Relaxed structures: LiAg2NbSe4

In LiAg2NbSe4, a fraction x of the Se atoms was replaced by S. Every composition used one cell of 8 atoms with 4 of these sites, and the atoms and the lattice relaxed.

LiAg2NbSe4 (P-42m), relaxed in vdW-DF3-opt1 (Quantum ESPRESSO):
{"group": "P-42m", "cell": {"a": 6.008, "c": 6.22}, "sites": [["Ag", "2f", 0, 0.5, 0.5], ["Li", "1a", 0, 0, 0], ["Nb", "1c", 0, 0, 0.5], ["Se", "4n", 0.2296, 0.2296, 0.2585]]}

LiAg2NbSe4 (P-42m), relaxed in LDA (VASP):
{"group": "P-42m", "cell": {"a": 5.915, "c": 6.129}, "sites": [["Ag", "2f", 0, 0.5, 0.5], ["Li", "1a", 0, 0, 0], ["Nb", "1c", 0, 0, 0.5], ["Se", "4n", 0.2319, 0.2319, 0.2583]]}

LiAg2NbSe4 (P-42m), relaxed in LAK (VASP):
{"group": "P-42m", "cell": {"a": 6.289, "c": 6.406}, "sites": [["Ag", "2f", 0, 0.5, 0.5], ["Li", "1a", 0, 0, 0], ["Nb", "1c", 0, 0, 0.5], ["Se", "4n", 0.2202, 0.2202, 0.2641]]}

LiAg2NbSe4 (P-42m), relaxed in PBE0 (our DFT code):
{"group": "P-42m", "cell": {"a": 6.186, "c": 6.403}, "sites": [["Ag", "2f", 0, 0.5, 0.5], ["Li", "1a", 0, 0, 0], ["Nb", "1c", 0, 0, 0.5], ["Se", "4n", 0.2205, 0.2205, 0.2686]]}

LiAg2NbSe4 (P-42m), relaxed in optB88-vdW (CP2K):
{"group": "P-42m", "cell": {"a": 6.144, "c": 6.276}, "sites": [["Ag", "2f", 0, 0.5, 0.5], ["Li", "1a", 0, 0, 0], ["Nb", "1c", 0, 0, 0.5], ["Se", "4n", 0.2264, 0.2264, 0.257]]}

LiAg2NbSe3S (Cm), relaxed in PBEsol (our DFT code):
{"group": "Cm", "cell": {"a": 8.536, "b": 8.356, "c": 6.243, "beta": 92.12}, "sites": [["Ag", "4b", 0.2503, 0.2489, 0.4964], ["Li", "2a", 0.0055, 0, 0.003], ["Nb", "2a", 0.0004, 0, 0.4992], ["S", "2a", 0.212, 0, 0.2804], ["Se", "2a", 0.2703, 0.5, 0.2531], ["Se", "4b", 0.0056, 0.2338, 0.7357]]}

LiAg2NbSe3S (Cm), relaxed in r2SCAN (our DFT code):
{"group": "Cm", "cell": {"a": 8.704, "b": 8.511, "c": 6.314, "beta": 92.18}, "sites": [["Ag", "4b", 0.2504, 0.2495, 0.4968], ["Li", "2a", 0.0052, 0, 0.0029], ["Nb", "2a", 0.0005, 0, 0.4989], ["S", "2a", 0.2076, 0, 0.2816], ["Se", "2a", 0.2748, 0.5, 0.2544], ["Se", "4b", 0.0056, 0.2292, 0.7343]]}

LiAg2NbSe3S (Cm), relaxed in vdW-DF3-opt1 (Quantum ESPRESSO):
{"group": "Cm", "cell": {"a": 8.541, "b": 8.35, "c": 6.171, "beta": 92.32}, "sites": [["Ag", "4b", 0.2503, 0.2496, 0.4968], ["Li", "2a", 0.0046, 0, 0.0026], ["Nb", "2a", 0.0006, 0, 0.4991], ["S", "2a", 0.212, 0, 0.2757], ["Se", "2a", 0.2696, 0.5, 0.2466], ["Se", "4b", 0.0063, 0.2347, 0.7412]]}

LiAg2NbSe3S (Cm), relaxed in PBE0 (our DFT code):
{"group": "Cm", "cell": {"a": 8.783, "b": 8.605, "c": 6.346, "beta": 91.95}, "sites": [["Ag", "4b", 0.2502, 0.2496, 0.4968], ["Li", "2a", 0.0063, 0, 0.0032], ["Nb", "2a", 0.0004, 0, 0.4988], ["S", "2a", 0.2046, 0, 0.2838], ["Se", "2a", 0.2788, 0.5, 0.2577], ["Se", "4b", 0.0048, 0.225, 0.7315]]}

LiAg2NbSe3S (Cm), relaxed in optB88-vdW (CP2K):
{"group": "Cm", "cell": {"a": 8.749, "b": 8.528, "c": 6.232, "beta": 92.54}, "sites": [["Ag", "4b", 0.2507, 0.25, 0.4973], ["Li", "2a", 0.0029, 0, 0.0016], ["Nb", "2a", 0.0009, 0, 0.4989], ["S", "2a", 0.2078, 0, 0.2753], ["Se", "2a", 0.2728, 0.5, 0.2446], ["Se", "4b", 0.0071, 0.2317, 0.7425]]}

LiAg2NbSe2S2 (P2), relaxed in PBEsol (our DFT code):
{"group": "P2", "cell": {"a": 5.937, "b": 5.938, "c": 6.194, "beta": 92.82}, "sites": [["Ag", "1b", 0, 0.5015, 0.5], ["Ag", "1d", 0.5, 0.9973, 0.5], ["Li", "1a", 0, 0.9876, 0], ["Nb", "1b", 0, 0.9992, 0.5], ["S", "2e", 0.2121, 0.7785, 0.2805], ["Se", "2e", 0.2396, 0.2287, 0.7465]]}

LiAg2NbSe2S2 (P2), relaxed in r2SCAN (our DFT code):
{"group": "P2", "cell": {"a": 6.051, "b": 6.05, "c": 6.26, "beta": 92.87}, "sites": [["Ag", "1b", 0, 0.5002, 0.5], ["Ag", "1d", 0.5, 0.9981, 0.5], ["Li", "1a", 0, 0.9881, 0], ["Nb", "1b", 0, 0.9991, 0.5], ["S", "2e", 0.2076, 0.783, 0.2814], ["Se", "2e", 0.2351, 0.2243, 0.7454]]}

LiAg2NbSe2S2 (P2), relaxed in vdW-DF3-opt1 (Quantum ESPRESSO):
{"group": "P2", "cell": {"a": 5.939, "b": 5.937, "c": 6.123, "beta": 93.02}, "sites": [["Ag", "1b", 0, 0.5001, 0.5], ["Ag", "1d", 0.5, 0.9987, 0.5], ["Li", "1a", 0, 0.9888, 0], ["Nb", "1b", 0, 0.9989, 0.5], ["S", "2e", 0.2119, 0.7778, 0.2757], ["Se", "2e", 0.2408, 0.2289, 0.753]]}

LiAg2NbSe2S2 (P2), relaxed in LDA (VASP):
{"group": "P2", "cell": {"a": 5.843, "b": 5.843, "c": 6.032, "beta": 93.58}, "sites": [["Ag", "1b", 0, 0.5006, 0.5], ["Ag", "1d", 0.5, 0.9969, 0.5], ["Li", "1a", 0, 0.993, 0], ["Nb", "1b", 0, 0.9985, 0.5], ["S", "2e", 0.2122, 0.7746, 0.2757], ["Se", "2e", 0.246, 0.2309, 0.7534]]}

LiAg2NbSe2S2 (P2), relaxed in LAK (VASP):
{"group": "P2", "cell": {"a": 6.21, "b": 6.214, "c": 6.258, "beta": 93.76}, "sites": [["Ag", "1b", 0, 0.4977, 0.5], ["Ag", "1d", 0.5, 0.0012, 0.5], ["Li", "1a", 0, 0.9892, 0], ["Nb", "1b", 0, 0.999, 0.5], ["S", "2e", 0.2016, 0.7867, 0.2806], ["Se", "2e", 0.2334, 0.2197, 0.7505]]}

LiAg2NbSe2S2 (P2), relaxed in PBE0 (our DFT code):
{"group": "P2", "cell": {"a": 6.111, "b": 6.112, "c": 6.29, "beta": 92.68}, "sites": [["Ag", "1b", 0, 0.5002, 0.5], ["Ag", "1d", 0.5, 0.9988, 0.5], ["Li", "1a", 0, 0.9867, 0], ["Nb", "1b", 0, 0.9991, 0.5], ["S", "2e", 0.2046, 0.787, 0.2836], ["Se", "2e", 0.2304, 0.2206, 0.7424]]}

LiAg2NbSe2S2 (P2), relaxed in optB88-vdW (CP2K):
{"group": "P2", "cell": {"a": 6.076, "b": 6.073, "c": 6.189, "beta": 93.0}, "sites": [["Ag", "1b", 0, 0.4992, 0.5], ["Ag", "1d", 0.5, 0.0009, 0.5], ["Li", "1a", 0, 0.9875, 0], ["Nb", "1b", 0, 0.9987, 0.5], ["S", "2e", 0.2088, 0.7815, 0.2759], ["Se", "2e", 0.2367, 0.2254, 0.7549]]}

LiAg2NbSeS3 (Cm), relaxed in PBEsol (our DFT code):
{"group": "Cm", "cell": {"a": 8.265, "b": 8.428, "c": 6.147, "beta": 91.93}, "sites": [["Ag", "4b", 0.2504, 0.249, 0.5037], ["Li", "2a", 0.0067, 0, 0.9975], ["Nb", "2a", 0.0004, 0, 0.5009], ["S", "2a", 0.2214, 0, 0.2809], ["S", "4b", 0.0047, 0.2173, 0.7296], ["Se", "2a", 0.2613, 0.5, 0.2542]]}

LiAg2NbSeS3 (Cm), relaxed in r2SCAN (our DFT code):
{"group": "Cm", "cell": {"a": 8.417, "b": 8.597, "c": 6.206, "beta": 92.06}, "sites": [["Ag", "4b", 0.2504, 0.2497, 0.5032], ["Li", "2a", 0.0062, 0, 0.9977], ["Nb", "2a", 0.0005, 0, 0.5012], ["S", "2a", 0.2167, 0, 0.2819], ["S", "4b", 0.005, 0.2128, 0.729], ["Se", "2a", 0.2657, 0.5, 0.2549]]}

LiAg2NbSeS3 (Cm), relaxed in vdW-DF3-opt1 (Quantum ESPRESSO):
{"group": "Cm", "cell": {"a": 8.261, "b": 8.441, "c": 6.073, "beta": 92.2}, "sites": [["Ag", "4b", 0.2503, 0.2498, 0.5032], ["Li", "2a", 0.0057, 0, 0.9979], ["Nb", "2a", 0.0007, 0, 0.501], ["S", "2a", 0.2216, 0, 0.2765], ["S", "4b", 0.0056, 0.2173, 0.7353], ["Se", "2a", 0.2602, 0.5, 0.2475]]}

LiAg2NbSeS3 (Cm), relaxed in PBE0 (our DFT code):
{"group": "Cm", "cell": {"a": 8.51, "b": 8.676, "c": 6.237, "beta": 91.91}, "sites": [["Ag", "4b", 0.2503, 0.2498, 0.5032], ["Li", "2a", 0.0069, 0, 0.9975], ["Nb", "2a", 0.0005, 0, 0.5013], ["S", "2a", 0.2129, 0, 0.284], ["S", "4b", 0.0045, 0.2093, 0.7264], ["Se", "2a", 0.2702, 0.5, 0.2579]]}

LiAg2NbSeS3 (Cm), relaxed in optB88-vdW (CP2K):
{"group": "Cm", "cell": {"a": 8.442, "b": 8.648, "c": 6.143, "beta": 92.43}, "sites": [["Ag", "4b", 0.2506, 0.2503, 0.5027], ["Li", "2a", 0.0041, 0, 0.9988], ["Nb", "2a", 0.001, 0, 0.5014], ["S", "2a", 0.2178, 0, 0.2767], ["S", "4b", 0.0064, 0.2132, 0.7359], ["Se", "2a", 0.2632, 0.5, 0.246]]}

LiAg2NbS4 (P-42m), relaxed in HSE06 (our DFT code):
{"group": "P-42m", "cell": {"a": 6.045, "c": 6.186}, "sites": [["Ag", "2f", 0, 0.5, 0.5], ["Li", "1a", 0, 0, 0], ["Nb", "1c", 0, 0, 0.5], ["S", "4n", 0.2132, 0.2132, 0.2739]]}

LiAg2NbS4 (P-42m), relaxed in r2SCAN (our DFT code):
{"group": "P-42m", "cell": {"a": 5.983, "c": 6.155}, "sites": [["Ag", "2f", 0, 0.5, 0.5], ["Li", "1a", 0, 0, 0], ["Nb", "1c", 0, 0, 0.5], ["S", "4n", 0.217, 0.217, 0.2714]]}

LiAg2NbS4 (P-42m), relaxed in vdW-DF3-opt1 (Quantum ESPRESSO):
{"group": "P-42m", "cell": {"a": 5.874, "c": 6.025}, "sites": [["Ag", "2f", 0, 0.5, 0.5], ["Li", "1a", 0, 0, 0], ["Nb", "1c", 0, 0, 0.5], ["S", "4n", 0.2217, 0.2217, 0.2653]]}

LiAg2NbS4 (P-42m), relaxed in LAK (VASP):
{"group": "P-42m", "cell": {"a": 6.14, "c": 6.146}, "sites": [["Ag", "2f", 0, 0.5, 0.5], ["Li", "1a", 0, 0, 0], ["Nb", "1c", 0, 0, 0.5], ["S", "4n", 0.2127, 0.2127, 0.2685]]}

LiAg2NbS4 (P-42m), relaxed in PBE0 (our DFT code):
{"group": "P-42m", "cell": {"a": 6.043, "c": 6.185}, "sites": [["Ag", "2f", 0, 0.5, 0.5], ["Li", "1a", 0, 0, 0], ["Nb", "1c", 0, 0, 0.5], ["S", "4n", 0.2132, 0.2132, 0.2739]]}

LiAg2NbS4 (P-42m), relaxed in optB88-vdW (CP2K):
{"group": "P-42m", "cell": {"a": 6.012, "c": 6.103}, "sites": [["Ag", "2f", 0, 0.5, 0.5], ["Li", "1a", 0, 0, 0], ["Nb", "1c", 0, 0, 0.5], ["S", "4n", 0.2177, 0.2177, 0.2652]]}
